Relaxed crystal structures

Cs2S (P63/mmc), relaxed in r2SCAN+rVV10:
{"group": "P6_3/mmc", "cell": {"a": 5.787, "c": 7.623}, "sites": [["Cs", "2a", 0, 0, 0], ["Cs", "2c", "1/3", "2/3", 0.25], ["S", "2d", "1/3", "2/3", 0.75]]}

CsAuS (Cmcm), relaxed in r2SCAN+rVV10:
{"group": "Cmcm", "cell": {"a": 6.92, "b": 8.431, "c": 6.635}, "sites": [["Au", "4a", 0, 0, 0], ["S", "4c", 0, 0.1923, 0.25], ["Cs", "4c", 0, 0.6229, 0.25]]}

Cs2Te (Pnma), relaxed in r2SCAN+rVV10:
{"group": "Pnma", "cell": {"a": 8.357, "b": 6.053, "c": 11.529}, "sites": [["Cs", "4c", 0.3084, 0.25, 0.4245], ["Cs", "4c", 0.4709, 0.25, 0.7991], ["Te", "4c", 0.267, 0.25, 0.1033]]}

Cs2Te (P63/mmc), relaxed in r2SCAN+rVV10:
{"group": "P6_3/mmc", "cell": {"a": 6.332, "c": 8.082}, "sites": [["Cs", "2a", 0, 0, 0], ["Cs", "2c", "1/3", "2/3", 0.25], ["Te", "2d", "1/3", "2/3", 0.75]]}

CsAuTe (Pmma), relaxed in r2SCAN+rVV10:
{"group": "Pmma", "cell": {"a": 6.05, "b": 5.318, "c": 7.251}, "sites": [["Au", "2a", 0, 0, 0], ["Te", "2e", 0.25, 0, 0.2945], ["Cs", "2f", 0.25, 0.5, 0.7117]]}

CsBaSb (P4/nmm), relaxed in r2SCAN+rVV10:
{"group": "P4/nmm", "origin": 2, "cell": {"a": 5.906, "c": 8.869}, "sites": [["Ba", "2a", 0.75, 0.25, 0], ["Sb", "2c", 0.25, 0.25, 0.2049], ["Cs", "2c", 0.25, 0.25, 0.6287]]}

Cs2BaCaSb2 (P-4m2), relaxed in r2SCAN+rVV10:
{"group": "P-4m2", "cell": {"a": 5.681, "c": 8.795}, "sites": [["Ba", "1a", 0, 0, 0], ["Ca", "1b", 0.5, 0.5, 0], ["Sb", "2g", 0, 0.5, 0.1986], ["Cs", "2g", 0, 0.5, 0.6329]]}

Cs2BaCaSb2 (Pccm), relaxed in r2SCAN+rVV10:
{"group": "Pccm", "cell": {"a": 8.113, "b": 8.744, "c": 7.952}, "sites": [["Ba", "2e", 0, 0, 0.25], ["Ca", "2f", 0.5, 0, 0.25], ["Sb", "4q", 0.2745, 0.1947, 0], ["Cs", "4q", 0.2606, 0.6319, 0]]}

CsBaSb (Pnma), relaxed in r2SCAN+rVV10:
{"group": "Pnma", "cell": {"a": 9.693, "b": 5.831, "c": 10.027}, "sites": [["Ba", "4c", 0.3467, 0.25, 0.4148], ["Cs", "4c", 0.4928, 0.25, 0.8245], ["Sb", "4c", 0.2051, 0.25, 0.0981]]}

Cs2BaSrSb2 (P4/nmm), relaxed in r2SCAN+rVV10:
{"group": "P4/nmm", "origin": 2, "cell": {"a": 5.773, "c": 17.718}, "sites": [["Ba", "2a", 0.75, 0.25, 0], ["Sr", "2b", 0.75, 0.25, 0.5], ["Sb", "2c", 0.25, 0.25, 0.1074], ["Sb", "2c", 0.25, 0.25, 0.5934], ["Cs", "2c", 0.25, 0.25, 0.3205], ["Cs", "2c", 0.25, 0.25, 0.8085]]}

CsBaAs (P4/nmm), relaxed in r2SCAN:
{"group": "P4/nmm", "origin": 2, "cell": {"a": 5.737, "c": 8.357}, "sites": [["Ba", "2a", 0.75, 0.25, 0], ["As", "2c", 0.25, 0.25, 0.1926], ["Cs", "2c", 0.25, 0.25, 0.6177]]}

Cs2BaCaSb2 (P4/nmm), relaxed in r2SCAN+rVV10:
{"group": "P4/nmm", "origin": 2, "cell": {"a": 5.614, "c": 17.738}, "sites": [["Ba", "2a", 0.75, 0.25, 0], ["Ca", "2b", 0.75, 0.25, 0.5], ["Sb", "2c", 0.25, 0.25, 0.1126], ["Sb", "2c", 0.25, 0.25, 0.5851], ["Cs", "2c", 0.25, 0.25, 0.3271], ["Cs", "2c", 0.25, 0.25, 0.803]]}
